Relaxed structures: P41212 SiO2(100) on R3m GeTe(11-20)

3 cells of SiO2(100) on 4 of GeTe(11-20), with [011] along [1-10-1]; the film is strained by +2.7% and −0.9% in the plane and −0.1% along its normal. The learned potential PET-MAD placed the film on the substrate, for up to three pairs of terminations. DFT then relaxed up to 6 Å on each side of the interface, with the rest of the substrate held and the rest of the film rigid, and the same atoms of each slab alone.

The interface (44 Ge, 96 O, 48 Si and 44 Te atoms), relaxed in r2SCAN+rVV10:
232
Lattice="8.639 0 0 0.562 12.0039 0 0 0 56" pbc="T T F"
Te 4.105 2.761 7.24
Te 8.424 2.761 7.24
Te 4.386 8.762 7.24
Te 8.705 8.762 7.24
Ge 4.02 0.068 7.509
Ge 8.339 0.068 7.509
Ge 4.301 6.07 7.509
Ge 8.62 6.07 7.509
Ge 2.08 2.937 9.12
Ge 6.399 2.937 9.12
Ge 2.361 8.939 9.12
Ge 6.68 8.939 9.12
Te 2.084 5.783 9.313
Te 6.403 5.783 9.313
Te 2.365 11.785 9.313
Te 6.684 11.785 9.313
Te 4.142 2.795 11.507
Te 8.461 2.795 11.507
Te 4.423 8.796 11.507
Te 8.742 8.796 11.507
Ge 4.233 0.078 11.585
Ge 8.552 0.078 11.585
Ge 4.514 6.08 11.585
Ge 8.833 6.08 11.585
Ge 2.281 2.988 13.57
Ge 6.601 2.988 13.57
Te 2.133 5.795 13.57
Te 6.453 5.795 13.57
Ge 2.562 8.99 13.57
Ge 6.882 8.99 13.57
Te 2.414 11.797 13.57
Te 6.734 11.797 13.57
Te 4.152 2.794 15.659
Te 8.472 2.794 15.659
Ge 4.582 5.989 15.659
Ge 8.901 5.989 15.659
Te 4.433 8.796 15.659
Te 8.753 8.796 15.659
Ge 4.863 11.991 15.659
Ge 9.182 11.991 15.659
Ge 2.281 2.988 17.747
Ge 6.601 2.988 17.747
Te 2.133 5.795 17.747
Te 6.453 5.795 17.747
Ge 2.562 8.99 17.747
Ge 6.882 8.99 17.747
Te 2.414 11.797 17.747
Te 6.734 11.797 17.747
Te 4.152 2.794 19.835
Te 8.472 2.794 19.835
Ge 4.582 5.989 19.835
Ge 8.901 5.989 19.835
Te 4.433 8.796 19.835
Te 8.753 8.796 19.835
Ge 4.863 11.991 19.835
Ge 9.182 11.991 19.835
Ge 2.281 2.988 21.923
Ge 6.601 2.988 21.923
Te 2.133 5.795 21.923
Te 6.453 5.795 21.923
Ge 2.562 8.99 21.923
Ge 6.882 8.99 21.923
Te 2.414 11.797 21.923
Te 6.734 11.797 21.923
Ge 4.23 0.016 23.947
Te 4.191 2.828 23.924
Ge 8.567 0.061 24.003
Te 8.435 2.767 23.997
Ge 4.643 6.054 23.989
Ge 8.83 6.058 23.986
Te 4.529 8.834 24.017
Te 8.77 8.809 23.985
Ge 2.261 3.009 25.882
Te 2.1 5.794 26.031
Te 6.594 11.833 26.096
Ge 6.366 8.996 26.182
Ge 6.3 3.055 26.317
Te 6.378 5.877 26.335
Ge 2.566 9.051 26.295
Te 2.24 11.886 26.406
Ge 8.725 5.892 27.843
Te 4.041 2.845 27.868
Ge 4.068 0.076 28.017
Te 4.485 9.204 28.177
Te 0.514 8.602 28.297
Te 8.206 2.818 28.425
Ge 8.764 11.943 28.518
Ge 4.317 5.944 29.455
O 0.28 0.015 30.173
O 5.786 6.797 30.162
Si 3.927 0.176 30.513
O 4.133 4.517 30.61
Si 7.354 3.398 30.746
Si 1.065 8.144 30.742
O 3.58 1.737 30.839
O 3.233 11.209 30.859
O 5.951 2.693 31.118
O 7.329 4.967 31.097
O 8.364 7.329 31.077
Si 6.956 6.533 31.235
Si 1.661 11.156 31.243
Si 4.382 3.09 31.304
O 1.112 9.635 31.334
O 2.378 7.397 31.403
O 5.72 11.627 31.421
O 8.499 2.8 31.706
O 6.473 6.981 32.709
O 1.473 11.707 32.738
O 3.927 3.256 32.852
Si 2.97 7.314 32.946
Si 6.159 11.279 32.955
O 6.441 9.681 33.122
O 6.949 0.144 33.215
Si 8.76 3.23 33.249
O 4.249 8.273 33.215
O 1.402 4.202 33.296
O 3.445 5.81 33.27
Si 5.848 8.219 33.542
Si 2.982 4.311 33.63
Si 8.469 0.358 33.727
O 7.443 3.865 33.949
O 1.772 7.742 33.936
O 0.369 1.848 34.007
O 4.966 11.722 33.965
O 6.225 7.901 35.092
O 3.192 3.969 35.188
O 9.135 11.749 35.192
Si 6.918 3.85 35.492
Si 1.346 7.851 35.492
Si 4.413 11.852 35.492
O 5.604 2.926 35.697
O 8.671 6.927 35.697
O 3.099 10.929 35.697
O 3.46 1.373 35.823
O 6.527 5.374 35.823
O 0.955 9.375 35.823
Si 4.02 2.867 36.033
Si 7.087 6.869 36.033
Si 1.515 10.87 36.033
O 8.136 3.369 36.437
O 2.564 7.371 36.437
O 5.631 11.372 36.437
O 3.757 3.27 37.571
O 6.824 7.271 37.571
O 1.252 11.273 37.571
Si 8.645 3.284 37.966
Si 3.073 7.285 37.966
Si 6.14 11.287 37.966
O 6.889 0.211 38.17
O 1.317 4.212 38.17
O 4.384 8.213 38.17
O 0.398 1.76 38.298
O 3.465 5.762 38.298
O 6.532 9.763 38.298
Si 8.474 0.267 38.507
Si 2.902 4.268 38.507
Si 5.969 8.27 38.507
O 7.425 3.764 38.91
O 1.853 7.765 38.91
O 4.92 11.767 38.91
O 3.163 3.864 40.045
O 6.23 7.865 40.045
O 0.658 11.866 40.045
Si 6.918 3.85 40.439
Si 1.346 7.851 40.439
Si 4.413 11.852 40.439
O 5.604 2.926 40.644
O 8.671 6.927 40.644
O 3.099 10.929 40.644
O 3.46 1.373 40.77
O 6.527 5.374 40.77
O 0.955 9.375 40.77
Si 4.02 2.867 40.981
Si 7.087 6.869 40.981
Si 1.515 10.87 40.981
O 8.136 3.369 41.384
O 2.564 7.371 41.384
O 5.631 11.372 41.384
O 3.757 3.27 42.519
O 6.824 7.271 42.519
O 1.252 11.273 42.519
Si 8.645 3.284 42.913
Si 3.073 7.285 42.913
Si 6.14 11.287 42.913
O 6.889 0.211 43.118
O 1.317 4.212 43.118
O 4.384 8.213 43.118
O 0.398 1.76 43.245
O 3.465 5.762 43.245
O 6.532 9.763 43.245
Si 8.474 0.267 43.455
Si 2.902 4.268 43.455
Si 5.969 8.27 43.455
O 7.425 3.764 43.857
O 1.853 7.765 43.857
O 4.92 11.767 43.857
O 3.153 3.851 45.001
O 6.22 7.852 45.001
O 0.648 11.854 45.001
Si 6.958 3.826 45.402
Si 1.386 7.827 45.402
Si 4.453 11.829 45.402
O 5.621 2.924 45.574
O 8.688 6.925 45.574
O 3.116 10.927 45.574
O 3.506 1.356 45.754
O 6.573 5.357 45.754
O 1.001 9.359 45.754
Si 4.054 2.849 45.906
Si 7.121 6.851 45.906
Si 1.549 10.852 45.906
O 8.166 3.251 46.302
O 2.594 7.253 46.302
O 5.661 11.254 46.302
O 3.765 3.421 47.422
O 6.833 7.423 47.422
O 1.26 11.424 47.422
Si 8.35 0.554 47.883
Si 8.405 3.49 47.937
Si 2.778 4.556 47.883
Si 2.833 7.491 47.937
Si 5.845 8.557 47.883
Si 5.9 11.492 47.937
O 6.827 0.286 47.985
O 1.255 4.288 47.985
O 4.322 8.289 47.985
O 0.307 1.92 48.347
O 3.374 5.921 48.347
O 6.441 9.922 48.347
O 4.193 0.129 48.708
O 7.26 4.13 48.708
O 1.688 8.132 48.708

The strained slab of P41212 SiO2(100) alone (96 O and 48 Si atoms), relaxed in r2SCAN+rVV10:
144
Lattice="8.639 0 0 0.562 12.0039 0 0 0 32" pbc="T T F"
O 0.056 0.329 6.862
O 3.148 4.354 6.871
O 6.246 8.367 6.863
O 3.565 1.619 7.09
O 6.629 5.622 7.09
O 1.062 9.61 7.093
O 5.588 3.147 7.419
O 8.662 7.132 7.427
O 3.075 11.152 7.413
Si 3.709 0.133 7.513
Si 3.89 3.21 7.549
Si 6.779 4.137 7.515
Si 6.964 7.212 7.547
Si 1.212 8.126 7.518
Si 1.377 11.204 7.545
O 8.153 3.596 8.048
O 2.588 7.59 8.049
O 5.643 11.594 8.049
O 3.719 3.121 9.204
O 6.783 7.124 9.201
O 1.213 11.124 9.202
Si 8.692 3.275 9.567
Si 3.122 7.275 9.571
Si 6.186 11.278 9.567
O 0.408 1.728 9.774
O 3.478 5.728 9.782
O 6.543 9.731 9.777
O 6.901 0.196 9.851
O 1.33 4.196 9.853
O 4.398 8.198 9.855
Si 8.506 0.228 10.075
Si 2.935 4.229 10.077
Si 6.003 8.232 10.076
O 7.431 3.728 10.481
O 1.859 7.729 10.48
O 4.926 11.731 10.481
O 3.224 3.913 11.638
O 6.294 7.916 11.637
O 0.72 11.916 11.636
Si 6.947 3.861 12.019
Si 1.375 7.862 12.019
Si 4.442 11.864 12.019
O 5.634 2.937 12.224
O 8.701 6.939 12.224
O 3.129 10.94 12.224
O 3.489 1.384 12.35
O 6.556 5.385 12.35
O 0.984 9.386 12.35
Si 4.049 2.879 12.56
Si 7.116 6.88 12.56
Si 1.544 10.881 12.56
O 8.165 3.381 12.964
O 2.594 7.382 12.964
O 5.66 11.383 12.964
O 3.787 3.281 14.099
O 6.854 7.283 14.099
O 1.282 11.284 14.099
Si 8.674 3.296 14.493
Si 3.102 7.297 14.493
Si 6.169 11.298 14.493
O 6.918 0.222 14.698
O 1.346 4.223 14.698
O 4.413 8.225 14.698
O 0.427 1.772 14.825
O 3.494 5.773 14.825
O 6.561 9.774 14.825
Si 8.503 0.278 15.034
Si 2.931 4.28 15.034
Si 5.998 8.281 15.034
O 7.455 3.775 15.437
O 1.883 7.777 15.437
O 4.95 11.778 15.437
O 3.192 3.875 16.573
O 6.259 7.876 16.573
O 0.687 11.877 16.573
Si 6.947 3.861 16.967
Si 1.375 7.862 16.967
Si 4.442 11.864 16.967
O 5.634 2.937 17.172
O 8.701 6.939 17.172
O 3.129 10.94 17.172
O 3.489 1.384 17.297
O 6.556 5.385 17.297
O 0.984 9.386 17.297
Si 4.049 2.879 17.508
Si 7.116 6.88 17.508
Si 1.544 10.881 17.508
O 8.165 3.381 17.912
O 2.594 7.382 17.912
O 5.66 11.383 17.912
O 3.787 3.281 19.046
O 6.854 7.283 19.046
O 1.282 11.284 19.046
Si 8.674 3.296 19.44
Si 3.102 7.297 19.44
Si 6.169 11.298 19.44
O 6.918 0.222 19.645
O 1.346 4.223 19.645
O 4.413 8.225 19.645
O 0.427 1.772 19.772
O 3.494 5.773 19.772
O 6.561 9.774 19.772
Si 8.503 0.278 19.982
Si 2.931 4.28 19.982
Si 5.998 8.281 19.982
O 7.455 3.775 20.385
O 1.883 7.777 20.385
O 4.95 11.778 20.385
O 3.182 3.862 21.528
O 6.249 7.864 21.528
O 0.677 11.865 21.528
Si 6.987 3.837 21.929
Si 1.415 7.839 21.929
Si 4.482 11.84 21.929
O 5.65 2.935 22.101
O 8.717 6.936 22.101
O 3.145 10.938 22.101
O 3.535 1.367 22.282
O 6.602 5.369 22.282
O 1.03 9.37 22.282
Si 4.084 2.861 22.433
Si 7.151 6.862 22.433
Si 1.579 10.863 22.433
O 8.195 3.263 22.829
O 2.623 7.264 22.829
O 5.691 11.265 22.829
O 3.795 3.433 23.95
O 6.862 7.434 23.95
O 1.29 11.435 23.95
Si 8.38 0.566 24.41
Si 2.808 4.567 24.41
Si 5.875 8.568 24.41
O 6.856 0.298 24.512
Si 8.435 3.501 24.464
O 1.284 4.299 24.512
Si 2.863 7.502 24.464
O 4.351 8.3 24.512
Si 5.93 11.504 24.464
O 0.337 1.931 24.875
O 3.404 5.933 24.875
O 6.471 9.934 24.875
O 4.223 0.14 25.235
O 7.29 4.142 25.235
O 1.718 8.143 25.235

The interface (44 Ge, 96 O, 48 Si and 44 Te atoms), relaxed in r2SCAN+rVV10:
232
Lattice="8.639 0 0 0.562 12.0039 0 0 0 57.6" pbc="T T F"
Te 4.105 2.761 7.299
Te 8.424 2.761 7.299
Te 4.386 8.762 7.299
Te 8.705 8.762 7.299
Ge 4.02 0.068 7.568
Ge 8.339 0.068 7.568
Ge 4.301 6.07 7.568
Ge 8.62 6.07 7.568
Ge 2.08 2.937 9.179
Ge 6.399 2.937 9.179
Ge 2.361 8.939 9.179
Ge 6.68 8.939 9.179
Te 2.084 5.783 9.373
Te 6.403 5.783 9.373
Te 2.365 11.785 9.373
Te 6.684 11.785 9.373
Ge 4.233 0.078 11.645
Ge 8.552 0.078 11.645
Te 4.142 2.795 11.566
Te 8.461 2.795 11.566
Ge 4.514 6.08 11.645
Ge 8.833 6.08 11.645
Te 4.423 8.796 11.566
Te 8.742 8.796 11.566
Ge 2.281 2.988 13.629
Ge 6.601 2.988 13.629
Te 2.133 5.795 13.629
Te 6.453 5.795 13.629
Ge 2.562 8.99 13.629
Ge 6.882 8.99 13.629
Te 2.414 11.797 13.629
Te 6.734 11.797 13.629
Te 4.152 2.794 15.717
Te 8.472 2.794 15.717
Ge 4.582 5.989 15.717
Ge 8.901 5.989 15.717
Te 4.433 8.796 15.717
Te 8.753 8.796 15.717
Ge 4.863 11.991 15.717
Ge 9.182 11.991 15.717
Ge 2.281 2.988 17.806
Ge 6.601 2.988 17.806
Te 2.133 5.795 17.806
Te 6.453 5.795 17.806
Ge 2.562 8.99 17.806
Ge 6.882 8.99 17.806
Te 2.414 11.797 17.806
Te 6.734 11.797 17.806
Te 4.152 2.794 19.894
Te 8.472 2.794 19.894
Ge 4.582 5.989 19.894
Ge 8.901 5.989 19.894
Te 4.433 8.796 19.894
Te 8.753 8.796 19.894
Ge 4.863 11.991 19.894
Ge 9.182 11.991 19.894
Ge 2.281 2.988 21.983
Ge 6.601 2.988 21.983
Te 2.133 5.795 21.983
Te 6.453 5.795 21.983
Ge 2.562 8.99 21.983
Ge 6.882 8.99 21.983
Te 2.414 11.797 21.983
Te 6.734 11.797 21.983
Ge 9.149 11.838 23.977
Ge 4.274 0.051 24.051
Te 4.172 2.842 24.114
Ge 4.423 6.022 24.137
Te 4.41 8.822 24.076
Te 8.68 8.8 24.082
Ge 8.569 6.048 24.175
Te 8.495 2.694 24.283
Ge 2.187 3.087 26.006
Te 2.47 11.756 25.966
Te 2.101 5.819 26.11
Ge 2.565 8.912 26.085
Te 6.677 11.667 26.057
Te 6.425 5.823 26.187
Ge 6.947 2.211 26.556
Ge 7.088 8.308 27.337
Te 0.392 1.002 28.032
Te 4.536 9.038 28.065
Ge 4.927 11.75 28.219
Ge 8.248 4.869 28.377
Ge 3.791 5.865 28.406
Ge 8.385 10.87 29.29
Te 3.71 3.231 29.373
O 7.926 3.438 29.45
O 2.558 6.643 29.559
O 6.335 11.522 29.634
Te 7.571 7.145 29.87
Si 8.36 3.182 30.99
Si 2.931 6.927 31.095
O 4.268 7.851 31.224
Si 6.06 11.215 31.233
O 8.701 1.623 31.252
O 1.025 4.08 31.35
O 6.249 9.621 31.443
Si 8.178 0.099 31.47
Si 2.648 4.032 31.484
Si 5.838 8.063 31.486
O 3.217 5.511 31.833
O 7.105 3.601 31.904
O 1.706 7.644 31.867
O 4.613 11.58 31.863
O 6.627 0.072 32.014
O 0.989 11.531 32.699
O 3.001 3.171 32.794
O 6.176 7.527 32.962
Si 1.183 7.611 33.396
Si 6.704 3.573 33.459
Si 4.25 11.496 33.458
O 8.563 6.605 33.603
O 5.444 2.585 33.674
O 3.064 10.436 33.742
O 0.728 9.116 33.763
Si 3.854 2.461 33.947
O 6.342 5.086 33.88
Si 1.45 10.555 33.892
O 3.29 0.953 33.983
Si 6.982 6.56 33.966
O 7.995 3.1 34.311
O 2.427 7.158 34.318
O 5.564 11.056 34.285
O 3.593 3.051 35.418
O 1.094 11.085 35.372
O 6.737 7.05 35.476
Si 8.517 3.052 35.838
Si 2.945 7.053 35.838
Si 6.012 11.054 35.838
O 1.192 3.975 36.044
O 4.259 7.977 36.044
O 7.326 11.978 36.044
O 0.269 1.528 36.169
O 3.336 5.529 36.169
O 6.403 9.53 36.169
Si 8.349 0.033 36.38
Si 2.777 4.034 36.38
Si 5.844 8.036 36.38
O 7.299 3.532 36.783
O 1.727 7.534 36.783
O 4.794 11.535 36.783
O 3.039 3.631 37.918
O 6.106 7.633 37.918
O 9.173 11.634 37.918
Si 6.79 3.617 38.312
Si 1.218 7.619 38.312
Si 4.285 11.62 38.312
O 5.479 2.69 38.517
O 8.546 6.691 38.517
O 2.974 10.692 38.517
O 3.331 1.14 38.644
O 6.398 5.141 38.644
O 0.826 9.142 38.644
Si 3.895 2.633 38.853
Si 6.962 6.635 38.853
Si 1.39 10.636 38.853
O 8.01 3.137 39.256
O 2.438 7.139 39.256
O 5.505 11.14 39.256
O 3.634 3.038 40.392
O 6.7 7.039 40.392
O 1.128 11.041 40.392
Si 8.517 3.052 40.786
Si 2.945 7.053 40.786
Si 6.012 11.054 40.786
O 1.192 3.975 40.991
O 4.259 7.977 40.991
O 7.326 11.978 40.991
O 0.269 1.528 41.117
O 3.336 5.529 41.117
O 6.403 9.53 41.117
Si 8.349 0.033 41.327
Si 2.777 4.034 41.327
Si 5.844 8.036 41.327
O 7.299 3.532 41.731
O 1.727 7.534 41.731
O 4.794 11.535 41.731
O 3.039 3.631 42.865
O 6.106 7.633 42.865
O 9.173 11.634 42.865
Si 6.79 3.617 43.259
Si 1.218 7.619 43.259
Si 4.285 11.62 43.259
O 5.479 2.69 43.464
O 8.546 6.691 43.464
O 2.974 10.692 43.464
O 3.331 1.14 43.591
O 6.398 5.141 43.591
O 0.826 9.142 43.591
Si 3.895 2.633 43.801
Si 6.962 6.635 43.801
Si 1.39 10.636 43.801
O 8.01 3.137 44.204
O 2.438 7.139 44.204
O 5.505 11.14 44.204
O 3.709 3.081 45.344
O 6.776 7.082 45.344
O 1.205 11.083 45.344
O 6.864 0.041 45.71
Si 8.639 3.098 45.676
O 1.292 4.043 45.71
Si 3.066 7.099 45.676
O 4.358 8.044 45.71
Si 6.133 11.101 45.676
O 0.322 1.589 46.131
O 3.389 5.59 46.131
O 6.456 9.591 46.131
Si 8.385 0.069 46.26
Si 2.813 4.07 46.26
Si 5.88 8.072 46.26
O 7.571 3.767 46.727
O 1.999 7.769 46.727
O 5.066 11.77 46.727
O 2.829 3.579 47.776
O 5.896 7.58 47.776
O 8.963 11.582 47.776
Si 3.457 0.072 47.852
O 5.353 3.054 47.949
Si 6.524 4.074 47.852
O 8.42 7.056 47.949
Si 0.952 8.075 47.852
O 2.848 11.057 47.949
O 3.617 1.321 48.747
O 6.684 5.323 48.747
O 1.112 9.324 48.747
Si 3.898 2.994 48.892
Si 6.965 6.996 48.892
Si 1.393 10.997 48.892
O 4.028 3.584 50.277
O 7.095 7.585 50.277
O 1.523 11.586 50.277

The strained slab of P41212 SiO2(100) alone (96 O and 48 Si atoms), relaxed in r2SCAN+rVV10:
144
Lattice="8.639 0 0 0.562 12.0039 0 0 0 34.56" pbc="T T F"
O 7.935 3.216 6.796
O 2.583 7.378 6.757
O 7.565 11.603 8.105
Si 2.773 7.216 8.243
Si 8.246 3.144 8.273
O 0.998 4.047 8.785
O 3.223 5.673 8.858
O 4.09 8.151 8.887
O 8.635 1.676 8.984
Si 6.439 11.258 9.241
Si 7.989 0.273 9.286
Si 2.413 4.404 9.259
O 1.588 7.56 9.341
O 6.409 9.6 9.325
O 7.132 3.704 9.378
O 4.857 11.604 9.383
Si 5.492 8.344 9.48
O 1.046 11.346 9.964
O 6.73 0.1 10.374
O 3.118 3.52 10.351
O 6.127 7.262 10.395
Si 6.76 3.54 10.907
Si 1.183 7.588 10.876
Si 4.23 11.587 10.898
O 5.458 2.589 11.132
O 8.57 6.574 11.148
O 3.062 10.509 11.168
O 3.231 1.086 11.266
O 0.768 9.083 11.315
Si 1.438 10.555 11.31
Si 3.884 2.552 11.414
O 6.378 4.993 11.519
Si 7.008 6.453 11.507
O 8.026 3.047 11.791
O 2.442 7.111 11.791
O 5.44 11.067 11.83
O 1.058 11.146 12.771
O 3.587 3.037 12.914
O 6.723 7.071 12.953
Si 8.502 3.044 13.331
Si 2.93 7.045 13.331
Si 5.997 11.047 13.331
O 1.176 3.968 13.536
O 4.243 7.969 13.536
O 7.31 11.97 13.536
O 0.254 1.52 13.661
O 3.321 5.521 13.661
O 6.388 9.523 13.661
Si 8.333 0.025 13.872
Si 2.761 4.027 13.872
Si 5.828 8.028 13.872
O 7.284 3.525 14.275
O 1.712 7.526 14.275
O 4.778 11.527 14.275
O 3.023 3.624 15.41
O 6.09 7.625 15.41
O 9.157 11.626 15.41
Si 6.775 3.61 15.804
Si 1.203 7.611 15.804
Si 4.27 11.612 15.804
O 5.464 2.682 16.009
O 8.531 6.683 16.009
O 2.959 10.685 16.009
O 3.316 1.132 16.136
O 6.383 5.133 16.136
O 0.811 9.135 16.136
Si 3.879 2.626 16.346
Si 6.946 6.627 16.346
Si 1.374 10.628 16.346
O 7.994 3.13 16.748
O 2.422 7.131 16.748
O 5.489 11.132 16.748
O 3.618 3.03 17.884
O 6.685 7.032 17.884
O 1.113 11.033 17.884
Si 8.502 3.044 18.278
Si 2.93 7.045 18.278
Si 5.997 11.047 18.278
O 1.176 3.968 18.483
O 4.243 7.969 18.483
O 7.31 11.97 18.483
O 0.254 1.52 18.609
O 3.321 5.521 18.609
O 6.388 9.523 18.609
Si 8.333 0.025 18.819
Si 2.761 4.027 18.819
Si 5.828 8.028 18.819
O 7.284 3.525 19.223
O 1.712 7.526 19.223
O 4.778 11.527 19.223
O 3.023 3.624 20.357
O 6.09 7.625 20.357
O 9.157 11.626 20.357
Si 6.775 3.61 20.751
Si 1.203 7.611 20.751
Si 4.27 11.612 20.751
O 5.464 2.682 20.956
O 8.531 6.683 20.956
O 2.959 10.685 20.956
O 3.316 1.132 21.084
O 6.383 5.133 21.084
O 0.811 9.135 21.084
Si 3.879 2.626 21.293
Si 6.946 6.627 21.293
Si 1.374 10.628 21.293
O 7.994 3.13 21.696
O 2.422 7.131 21.696
O 5.489 11.132 21.696
O 3.694 3.073 22.836
O 6.761 7.074 22.836
O 1.189 11.076 22.836
O 6.848 0.034 23.203
Si 8.623 3.091 23.168
O 1.276 4.035 23.203
Si 3.051 7.092 23.168
O 4.343 8.036 23.203
Si 6.118 11.093 23.168
O 0.306 1.581 23.623
O 3.373 5.582 23.623
O 6.44 9.584 23.623
Si 8.369 0.061 23.752
Si 2.797 4.063 23.752
Si 5.864 8.064 23.752
O 7.555 3.76 24.219
O 1.983 7.761 24.219
O 5.05 11.762 24.219
Si 3.442 0.065 25.344
O 2.814 3.571 25.268
Si 6.509 4.066 25.344
O 5.881 7.573 25.268
Si 0.937 8.067 25.344
O 8.948 11.574 25.268
O 5.338 3.047 25.442
O 8.405 7.048 25.442
O 2.833 11.05 25.442
O 3.602 1.314 26.239
O 6.669 5.315 26.239
O 1.097 9.316 26.239
Si 3.882 2.987 26.384
Si 6.949 6.988 26.384
Si 1.377 10.989 26.384
O 4.013 3.576 27.769
O 7.08 7.577 27.769
O 1.508 11.579 27.769
